Relaxed crystal structures

Zr5BBi3 (P63/mcm), relaxed in r2SCAN:
{"group": "P6_3/mcm", "cell": {"a": 8.677, "c": 5.877}, "sites": [["Zr", "4d", "1/3", "2/3", 0], ["Zr", "6g", 0.2267, 0, 0.25], ["B", "2b", 0, 0, 0], ["Bi", "6g", 0.6013, 0, 0.25]]}

La5CuBi3 (P63/mcm), relaxed in r2SCAN:
{"group": "P6_3/mcm", "cell": {"a": 9.839, "c": 6.798}, "sites": [["La", "4d", "1/3", "2/3", 0], ["La", "6g", 0.2544, 0, 0.25], ["Cu", "2b", 0, 0, 0], ["Bi", "6g", 0.6155, 0, 0.25]]}

La5CuBi3 (P63/mcm), relaxed in PBEsol:
{"group": "P6_3/mcm", "cell": {"a": 9.71, "c": 6.608}, "sites": [["La", "4d", "1/3", "2/3", 0], ["La", "6g", 0.2586, 0, 0.25], ["Cu", "2b", 0, 0, 0], ["Bi", "6g", 0.617, 0, 0.25]]}

Zr5Sb3P (P63/mcm), relaxed in r2SCAN:
{"group": "P6_3/mcm", "cell": {"a": 8.521, "c": 6.012}, "sites": [["Zr", "4d", "1/3", "2/3", 0], ["Zr", "6g", 0.2505, 0, 0.25], ["Sb", "6g", 0.6004, 0, 0.25], ["P", "2b", 0, 0, 0]]}

Zr5Pb3Si (P63/mcm), relaxed in r2SCAN:
{"group": "P6_3/mcm", "cell": {"a": 8.78, "c": 5.939}, "sites": [["Zr", "4d", "1/3", "2/3", 0], ["Zr", "6g", 0.2543, 0, 0.25], ["Pb", "6g", 0.6054, 0, 0.25], ["Si", "2b", 0, 0, 0]]}

Zr5Pb3B (P63/mcm), relaxed in r2SCAN:
{"group": "P6_3/mcm", "cell": {"a": 8.66, "c": 5.897}, "sites": [["Zr", "4d", "1/3", "2/3", 0], ["Zr", "6g", 0.2241, 0, 0.25], ["B", "2b", 0, 0, 0], ["Pb", "6g", 0.6016, 0, 0.25]]}

La5CuPb3 (P63/mcm), relaxed in r2SCAN:
{"group": "P6_3/mcm", "cell": {"a": 9.749, "c": 7.054}, "sites": [["La", "4d", "1/3", "2/3", 0], ["La", "6g", 0.2571, 0, 0.25], ["Cu", "2b", 0, 0, 0], ["Pb", "6g", 0.6148, 0, 0.25]]}
